Relaxed structures: Pm-3n Nb3Pt(100) on Pna21 ZnSiN2(010)

1 cell of Nb3Pt(100) on 1 of ZnSiN2(010), with [001] along [001]; the film is strained by +1.4% and −2.7% in the plane and +0.8% along its normal. The learned potential PET-MAD placed the film on the substrate, for up to three pairs of terminations. DFT then relaxed up to 6 Å on each side of the interface, with the rest of the substrate held and the rest of the film rigid, and the same atoms of each slab alone.

The interface (24 N, 15 Nb, 5 Pt, 12 Si and 12 Zn atoms), relaxed in r2SCAN+rVV10:
68
Lattice="5.0186 0 0 0 5.2289 0 0 0 43.2" pbc="T T F"
N 0.751 2.886 6.582
Zn 4.914 4.562 6.894
N 3.003 4.673 6.966
Si 2.286 3.154 7.066
N 3.003 2.047 8.153
Si 2.498 0.385 8.324
Zn 5.012 2.131 8.26
N 0.764 0.284 8.498
N 3.273 4.958 9.746
Zn 2.506 3.071 9.934
Si 5.015 4.846 9.908
N 0.473 3.169 10.055
N 0.478 0.561 11.298
Zn 2.509 0.439 11.473
Si 0 2.233 11.455
N 3.28 2.323 11.621
N 0.771 2.906 12.855
Si 2.506 2.994 13.02
Zn 0 4.792 13.015
N 2.985 4.665 13.187
N 2.985 2.051 14.412
Si 2.506 0.38 14.579
Zn 0 2.178 14.584
N 0.771 0.291 14.743
N 3.28 4.938 15.978
Zn 2.51 3.051 16.138
Si 5.015 4.849 16.142
N 0.476 3.178 16.309
N 0.476 0.563 17.534
Zn 2.51 0.436 17.706
Si 5.015 2.235 17.702
N 3.28 2.323 17.866
N 0.771 2.898 19.113
Zn 5.015 4.782 19.221
Si 2.509 2.997 19.269
N 2.992 4.669 19.402
N 2.99 2.068 20.683
Si 2.511 0.387 20.784
N 0.774 0.291 20.912
Zn 0.011 2.2 20.873
N 3.294 4.91 22.153
Si 0.003 4.878 22.308
Zn 2.51 3.024 22.496
N 0.488 3.249 22.679
N 0.535 0.687 23.585
Zn 2.658 0.378 23.887
Si 4.999 2.272 24.098
N 3.26 2.293 24.251
Nb 0.519 4.84 25.331
Nb 3.052 3.465 26.043
Nb 3.105 0.861 26.457
Pt 0.586 2.308 26.498
Nb 0.586 4.903 27.84
Nb 1.853 2.247 29.009
Nb 4.351 2.268 29.014
Pt 3.1 4.821 29.051
Nb 0.592 4.858 30.372
Nb 3.105 0.932 31.624
Pt 0.595 2.241 31.627
Nb 3.1 3.551 31.624
Nb 0.595 4.854 32.962
Nb 1.859 2.236 34.176
Nb 4.356 2.238 34.172
Pt 3.107 4.852 34.163
Nb 0.6 4.852 35.636
Pt 0.584 2.232 36.611
Nb 3.101 0.907 36.668
Nb 3.095 3.59 36.662

The strained slab of Pm-3n Nb3Pt(100) alone (15 Nb and 5 Pt atoms), relaxed in r2SCAN+rVV10:
20
Lattice="5.0186 0 0 0 5.2289 0 0 0 25.6" pbc="T T F"
Nb 0.608 4.738 7.088
Pt 0.609 2.167 8.145
Nb 3.119 0.887 8.295
Nb 3.118 3.573 8.301
Nb 0.609 4.803 9.541
Nb 1.87 2.216 10.789
Nb 4.369 2.216 10.79
Pt 3.119 4.837 10.885
Nb 0.61 4.837 12.176
Nb 3.121 0.906 13.413
Pt 0.61 2.216 13.416
Nb 3.116 3.526 13.414
Nb 0.61 4.829 14.751
Nb 1.874 2.21 15.966
Nb 4.371 2.212 15.961
Pt 3.122 4.827 15.953
Nb 0.616 4.826 17.426
Pt 0.599 2.206 18.4
Nb 3.116 0.882 18.457
Nb 3.11 3.564 18.452

The interface (24 N, 15 Nb, 5 Pt, 12 Si and 12 Zn atoms), relaxed in r2SCAN+rVV10:
68
Lattice="5.0186 0 0 0 5.2289 0 0 0 43.2" pbc="T T F"
N 3.021 2.119 6.527
Zn 4.898 2.077 6.82
N 0.799 0.33 6.927
Si 2.425 0.675 7.034
N 3.295 4.924 8.118
Zn 2.499 3.094 8.21
Si 0.018 4.845 8.282
N 0.479 3.181 8.457
N 0.472 0.561 9.698
Zn 2.509 0.447 9.899
Si 5.011 2.239 9.855
N 3.272 2.33 10.002
N 0.766 2.91 11.253
Si 2.505 2.994 11.407
Zn 0 4.793 11.415
N 2.985 4.665 11.578
N 2.985 2.051 12.803
Si 2.506 0.38 12.971
Zn 0 2.178 12.975
N 0.771 0.291 13.135
N 3.28 4.938 14.369
Zn 2.51 3.051 14.529
Si 5.015 4.849 14.533
N 0.476 3.178 14.7
N 0.476 0.563 15.926
Zn 2.51 0.436 16.097
Si 5.015 2.235 16.093
N 3.28 2.323 16.257
N 0.771 2.906 17.491
Si 2.506 2.994 17.655
Zn 0 4.792 17.651
N 2.985 4.665 17.822
N 2.984 2.045 19.043
Si 2.504 0.376 19.226
Zn 5.009 2.162 19.183
N 0.767 0.29 19.379
N 3.275 4.941 20.638
Zn 2.507 3.05 20.757
Si 5.016 4.838 20.778
N 0.472 3.161 20.867
N 0.497 0.543 22.181
Si 0.01 2.219 22.25
Zn 2.526 0.415 22.431
N 3.306 2.308 22.472
N 0.838 3 23.543
Si 2.571 3.022 23.872
Zn 0.061 4.863 24.067
N 3.027 4.673 24.218
Nb 0.474 2.15 25.387
Nb 2.992 0.691 25.985
Nb 3.03 3.33 26.407
Pt 0.499 4.864 26.644
Nb 0.5 2.219 27.896
Pt 3.03 2.148 29.087
Nb 1.778 4.801 29.065
Nb 4.281 4.802 29.095
Nb 0.535 2.161 30.422
Nb 3.031 0.853 31.679
Nb 3.036 3.462 31.678
Pt 0.526 4.771 31.682
Nb 0.526 2.155 33.016
Pt 3.038 2.154 34.218
Nb 1.79 4.766 34.231
Nb 4.287 4.768 34.227
Nb 0.531 2.153 35.691
Nb 3.026 0.891 36.717
Nb 3.032 3.437 36.722
Pt 0.515 4.762 36.665

The interface (24 N, 15 Nb, 5 Pt, 12 Si and 12 Zn atoms), relaxed in r2SCAN+rVV10:
68
Lattice="5.0186 0 0 0 5.2289 0 0 0 44.8" pbc="T T F"
N 0.751 2.886 7.071
Zn 4.914 4.562 7.383
N 3.003 4.673 7.456
Si 2.286 3.154 7.556
N 3.003 2.047 8.642
Zn 5.012 2.131 8.749
Si 2.498 0.385 8.813
N 0.764 0.284 8.988
N 3.273 4.958 10.236
Zn 2.506 3.071 10.424
Si 5.015 4.846 10.398
N 0.473 3.169 10.545
N 0.478 0.561 11.788
Si 0 2.233 11.944
Zn 2.509 0.439 11.963
N 3.28 2.323 12.111
N 0.771 2.906 13.345
Si 2.506 2.994 13.509
Zn 0 4.792 13.505
N 2.985 4.665 13.677
N 2.985 2.051 14.902
Si 2.506 0.38 15.069
Zn 0 2.178 15.073
N 0.771 0.291 15.233
N 3.28 4.938 16.467
Zn 2.51 3.051 16.627
Si 5.015 4.849 16.631
N 0.476 3.178 16.799
N 0.476 0.563 18.024
Zn 2.51 0.436 18.195
Si 5.015 2.235 18.191
N 3.28 2.323 18.355
N 0.773 2.913 19.577
Zn 5.011 4.79 19.732
Si 2.505 3.001 19.758
N 2.986 4.672 19.938
N 2.975 2.064 21.164
Si 2.488 0.393 21.331
Zn 5.006 2.167 21.268
N 0.75 0.297 21.436
Si 5.001 4.851 22.839
N 3.254 4.971 22.759
Zn 2.524 3.081 22.901
N 0.483 3.188 22.946
N 0.51 0.577 24.158
Si 0.068 2.216 24.318
Zn 2.554 0.397 24.618
N 3.35 2.454 24.702
Nb 2.056 2.945 26.276
Pt 0.744 0.289 26.527
Nb 4.521 3.055 26.622
Nb 3.173 0.449 27.651
Nb 0.699 1.712 28.975
Nb 0.725 4.336 29.025
Pt 3.179 3.051 29.058
Nb 3.215 0.446 30.251
Pt 0.689 0.42 31.589
Nb 1.948 3.036 31.594
Nb 4.459 3.033 31.592
Nb 3.197 0.423 32.853
Pt 3.196 3.037 34.145
Nb 0.685 1.728 34.199
Nb 0.684 4.349 34.196
Nb 3.195 0.421 35.445
Nb 1.963 3.038 36.687
Nb 4.437 3.041 36.685
Pt 0.687 0.423 36.778
Nb 3.197 0.423 37.88

The strained slab of Pm-3n Nb3Pt(100) alone (15 Nb and 5 Pt atoms), relaxed in r2SCAN+rVV10:
20
Lattice="5.0186 0 0 0 5.2289 0 0 0 25.6" pbc="T T F"
Nb 1.819 3.31 7.082
Nb 4.351 3.308 7.083
Pt 0.575 0.696 7.213
Nb 3.084 0.692 8.108
Nb 0.575 2.012 9.649
Pt 3.084 3.304 9.555
Nb 0.575 4.6 9.646
Nb 3.084 0.691 10.8
Pt 0.573 0.692 12.174
Nb 1.831 3.308 12.179
Nb 4.343 3.304 12.178
Nb 3.081 0.696 13.438
Pt 3.08 3.309 14.73
Nb 0.568 2 14.784
Nb 0.568 4.621 14.782
Nb 3.078 0.693 16.03
Nb 1.847 3.31 17.272
Nb 4.32 3.313 17.271
Pt 0.571 0.696 17.363
Nb 3.081 0.695 18.465
